Relaxed structures: Pn-3m Cu2O(111) on Fd-3m MgAl2O4(111)

2 cells of Cu2O(111) on 2 of MgAl2O4(111), with [10-1] along [1-10]; the film is strained by −4.9% and −4.9% in the plane and +8.2% along its normal. The learned potential PET-MAD placed the film on the substrate, for up to three pairs of terminations. DFT then relaxed up to 6 Å on each side of the interface, with the rest of the substrate held and the rest of the film rigid, and the same atoms of each slab alone.

The interface (32 Al, 72 Cu, 16 Mg and 100 O atoms), relaxed in r2SCAN+rVV10:
220
Lattice="-2.8502 4.9368 0 -8.5507 -4.9368 0 0 0 56" pbc="T T F"
Al -5.713 3.282 7.263
Mg -5.799 -3.348 7.642
Mg -2.748 1.707 7.716
O -2.879 -0.136 8.045
O -4.177 -2.411 8.063
O -4.407 2.514 8.051
O -7.181 -2.414 8.343
O -8.531 -0.075 8.346
O -9.865 -2.407 8.388
O -5.688 0.008 8.379
O -2.866 4.926 8.372
Al -8.509 -3.26 9.243
Al -9.927 -0.804 9.242
Al -7.168 -0.848 9.213
Al -4.369 -0.79 9.349
Al -1.313 -0.759 9.376
Al -5.72 1.55 9.351
O -2.849 -1.643 10.138
O -8.523 -1.63 10.321
O -4.382 0.762 10.421
O -7.317 -4.224 10.47
O -5.647 -1.461 10.482
O -1.308 0.702 10.477
O -6.938 0.78 10.485
O -2.896 3.453 10.478
Mg -5.743 -3.316 11.051
Mg -2.808 1.669 11.101
Al -8.542 -4.932 11.653
Al -5.72 -0.011 11.673
Mg -8.552 -1.647 12.214
Mg -2.849 -1.645 12.166
O -8.551 -3.468 12.895
O -10.129 -0.734 12.895
O -6.972 -0.734 12.895
O -4.429 -0.734 12.895
O -1.272 -0.734 12.895
O -5.7 1.469 12.895
O -5.7 -3.291 13.02
O -2.85 1.646 13.02
Al -7.126 -4.114 13.996
Al -5.7 -1.646 13.996
Al -7.126 0.823 13.996
Al -4.275 0.823 13.996
Al -1.425 0.823 13.996
Al -2.85 3.291 13.996
O -5.7 0 14.972
O 0 0 14.972
O -6.972 -2.557 15.097
O -4.429 -2.557 15.097
O -8.551 0.177 15.097
O -2.85 0.177 15.097
O -4.122 2.38 15.097
O -1.578 2.38 15.097
Mg -8.551 -1.646 15.742
Mg -2.85 -1.646 15.742
Al -5.7 -3.291 16.323
Al -2.85 1.646 16.323
Mg -5.7 0 16.905
Mg 0 0 16.905
O -6.972 -4.026 17.549
O -5.701 -1.823 17.549
O -7.279 0.911 17.549
O -4.122 0.911 17.549
O -1.578 0.911 17.549
O -2.85 3.114 17.549
O -8.551 -1.646 17.675
O -2.85 -1.646 17.675
Al -7.126 -2.468 18.651
Al -4.275 -2.468 18.651
Al -8.551 0 18.651
Al -2.85 0 18.651
Al -4.275 2.468 18.651
Al -1.425 2.468 18.651
O -5.7 -3.291 19.627
O -2.85 1.646 19.627
O -8.551 -3.114 19.752
O -9.823 -0.911 19.752
O -7.279 -0.911 19.752
O -4.122 -0.911 19.752
O -1.578 -0.911 19.752
O -5.7 1.822 19.752
Mg -5.703 -0.002 20.375
Mg -0.001 -0.001 20.38
Al -8.56 -1.652 20.967
Al -5.68 3.297 20.957
Mg -8.583 1.621 21.552
Mg -2.833 1.651 21.573
O -9.799 -2.367 22.203
O -7.289 -2.377 22.213
O -8.544 -0.192 22.223
O -2.861 -0.201 22.21
O -6.985 2.534 22.221
O -4.449 2.549 22.218
O -5.716 -0.02 22.335
O -2.863 4.927 22.301
Al -4.249 -0.844 23.237
Al -8.586 -3.324 23.32
Al -7.17 -0.864 23.269
Al -10.019 -0.84 23.327
Al -5.693 1.661 23.252
Al -4.228 4.138 23.386
O -7.203 -4.156 24.248
O -1.32 0.771 24.329
O -2.841 3.409 24.329
O -2.878 -1.657 24.373
O -8.533 -1.641 24.391
O -5.682 -1.504 24.397
O -6.953 0.727 24.419
O -4.419 0.721 24.354
Mg -8.551 1.604 25.003
Mg -2.846 1.651 24.956
Al -5.65 -0.023 25.353
Cu -8.005 -4.571 25.905
Cu -8.648 -1.726 26.32
Cu -2.828 -1.48 26.286
O -8.998 1.213 26.893
O -3.312 1.404 26.854
O -5.628 -0.174 27.094
Cu -3.099 3.157 27.312
Cu -5.912 -1.995 27.395
Cu -7.369 0.563 27.397
Cu -1.718 0.704 27.352
O -0.063 0 27.63
Cu -5.096 1.612 27.814
O -8.671 -1.712 28.317
O -3.055 -1.608 28.539
Cu -1.513 2.476 29.327
Cu -7.337 -2.5 29.382
Cu -4.438 -2.528 29.42
Cu -5.951 -0.252 29.356
Cu -8.708 -0.158 29.39
Cu -0.056 0.049 29.445
Cu -3.113 0.02 29.47
Cu -4.475 2.786 29.763
O -5.905 -3.397 30.21
O -2.982 1.725 30.226
O -5.824 0.035 31.234
O -0.119 0.038 31.273
Cu -8.674 -3.256 32.048
Cu -5.825 -3.258 32.049
Cu -10.098 -0.789 32.044
Cu -7.25 -0.788 32.048
Cu -4.397 -0.789 32.044
Cu -1.549 -0.788 32.048
Cu -5.823 1.68 32.048
Cu -2.975 1.679 32.049
O -8.674 -1.611 32.849
O -2.974 -1.611 32.849
O -5.823 -3.257 33.897
O -2.973 1.68 33.897
Cu -7.25 -4.079 34.697
Cu -8.675 -1.612 34.698
Cu -5.823 -1.611 34.697
Cu -2.975 -1.612 34.698
Cu -7.247 0.856 34.693
Cu -4.399 0.858 34.697
Cu -1.547 0.856 34.693
Cu -2.973 3.326 34.697
O -5.824 0.034 35.499
O -0.123 0.034 35.499
O -8.674 -1.611 36.546
O -2.973 -1.611 36.546
Cu -7.247 -2.435 37.342
Cu -4.399 -2.434 37.347
Cu -8.674 0.035 37.346
Cu -5.825 0.033 37.347
Cu -2.973 0.035 37.346
Cu -0.125 0.033 37.347
Cu -4.397 2.502 37.342
Cu -1.549 2.503 37.347
O -5.824 -3.257 38.148
O -2.973 1.68 38.148
O -5.823 0.034 39.195
O -0.123 0.035 39.195
Cu -8.674 -3.256 39.995
Cu -5.825 -3.258 39.997
Cu -10.098 -0.789 39.991
Cu -7.25 -0.788 39.996
Cu -4.397 -0.789 39.991
Cu -1.549 -0.788 39.996
Cu -5.823 1.68 39.995
Cu -2.975 1.679 39.997
O -8.674 -1.611 40.797
O -2.974 -1.611 40.797
O -5.823 -3.257 41.844
O -2.973 1.68 41.844
Cu -7.25 -4.079 42.645
Cu -8.675 -1.612 42.646
Cu -5.823 -1.611 42.645
Cu -2.975 -1.612 42.646
Cu -7.247 0.856 42.641
Cu -4.399 0.858 42.645
Cu -1.547 0.856 42.641
Cu -2.973 3.326 42.645
O -5.824 0.034 43.446
O -0.123 0.034 43.446
O -8.675 -1.608 44.467
O -2.975 -1.608 44.467
Cu -7.239 -2.438 45.227
Cu -4.41 -2.437 45.232
Cu -8.679 0.05 45.232
Cu -2.978 0.05 45.232
Cu -4.388 2.499 45.227
Cu -1.56 2.499 45.232
Cu -5.819 0.029 45.303
Cu -0.119 0.029 45.303
O -5.826 -3.252 46.031
O -2.975 1.685 46.031
O -5.827 0.031 47.159
O -0.126 0.031 47.159
Cu -5.818 -3.283 47.925
Cu -8.678 -3.21 47.884
Cu -10.058 -0.811 47.887
Cu -7.294 -0.816 47.887
Cu -4.358 -0.811 47.887
Cu -1.594 -0.817 47.887
Cu -5.828 1.727 47.884
Cu -2.968 1.653 47.925
O -8.678 -1.614 48.724
O -2.977 -1.614 48.724

The strained slab of Pn-3m Cu2O(111) alone (72 Cu and 36 O atoms), relaxed in r2SCAN+rVV10:
108
Lattice="-2.8502 4.9368 0 -8.5507 -4.9368 0 0 0 35.84" pbc="T T F"
O -8.796 1.306 6.543
O -3.282 1.63 6.539
Cu -5.84 -2.039 7.39
Cu -7.404 0.5 7.355
Cu -10.252 0.645 7.368
Cu -4.582 0.701 7.366
Cu -1.853 0.924 7.388
Cu -3.288 3.238 7.352
Cu -9.38 -1.691 7.498
Cu -6.165 2.625 7.5
O -5.922 -0.333 8.077
O -0.418 0 8.076
O -8.574 -1.776 9.21
O -2.993 -1.57 9.214
Cu -5.835 -0.139 9.935
Cu -0.204 -0.018 9.935
Cu -7.179 -2.631 9.996
Cu -8.604 -0.146 10.034
Cu -3.033 0.066 9.999
Cu -4.445 2.525 10.035
Cu -4.335 -2.492 10.056
Cu -1.492 2.459 10.055
O -8.586 1.519 10.786
O -2.993 1.71 10.786
O -5.796 -0.034 11.791
O -0.095 -0.036 11.791
Cu -8.646 -3.326 12.612
Cu -5.798 -3.328 12.613
Cu -10.07 -0.859 12.608
Cu -7.222 -0.858 12.613
Cu -4.37 -0.859 12.608
Cu -1.522 -0.858 12.613
Cu -5.796 1.61 12.612
Cu -2.948 1.609 12.613
O -8.647 -1.681 13.414
O -2.946 -1.681 13.414
O -5.796 -3.327 14.461
O -2.946 1.61 14.461
Cu -7.222 -4.149 15.262
Cu -8.648 -1.682 15.262
Cu -5.796 -1.681 15.261
Cu -2.948 -1.682 15.262
Cu -7.22 0.786 15.257
Cu -4.372 0.788 15.262
Cu -1.52 0.786 15.257
Cu -2.946 3.256 15.261
O -5.796 -0.036 16.063
O -0.096 -0.036 16.063
O -8.646 -1.681 17.11
O -2.946 -1.681 17.11
Cu -7.22 -2.505 17.907
Cu -4.372 -2.504 17.911
Cu -8.646 -0.035 17.91
Cu -5.798 -0.037 17.912
Cu -2.946 -0.035 17.91
Cu -0.097 -0.037 17.912
Cu -4.37 2.432 17.907
Cu -1.522 2.433 17.911
O -5.796 -3.327 18.712
O -2.946 1.61 18.712
O -5.796 -0.036 19.76
O -0.096 -0.035 19.76
Cu -8.646 -3.326 20.56
Cu -5.798 -3.328 20.561
Cu -10.07 -0.859 20.556
Cu -7.222 -0.858 20.56
Cu -4.37 -0.859 20.556
Cu -1.522 -0.858 20.56
Cu -5.796 1.61 20.56
Cu -2.948 1.609 20.561
O -8.647 -1.681 21.362
O -2.946 -1.681 21.362
O -5.796 -3.327 22.409
O -2.946 1.61 22.409
Cu -7.222 -4.149 23.21
Cu -8.648 -1.682 23.21
Cu -5.796 -1.681 23.209
Cu -2.948 -1.682 23.21
Cu -7.22 0.786 23.205
Cu -4.372 0.788 23.21
Cu -1.52 0.786 23.205
Cu -2.946 3.256 23.209
O -5.796 -0.036 24.011
O -0.096 -0.036 24.011
O -8.648 -1.678 25.032
O -2.948 -1.678 25.032
Cu -7.211 -2.508 25.792
Cu -4.383 -2.507 25.796
Cu -8.652 -0.02 25.797
Cu -2.951 -0.02 25.797
Cu -4.361 2.429 25.792
Cu -1.533 2.429 25.796
Cu -5.792 -0.041 25.868
Cu -0.092 -0.041 25.868
O -5.798 -3.322 26.596
O -2.948 1.615 26.596
O -5.8 -0.039 27.724
O -0.099 -0.039 27.724
Cu -8.651 -3.28 28.449
Cu -5.801 1.657 28.449
Cu -10.031 -0.881 28.452
Cu -7.267 -0.886 28.452
Cu -4.33 -0.881 28.452
Cu -1.566 -0.886 28.452
Cu -8.641 1.583 28.489
Cu -2.941 1.583 28.489
O -8.65 -1.684 29.288
O -2.95 -1.684 29.288
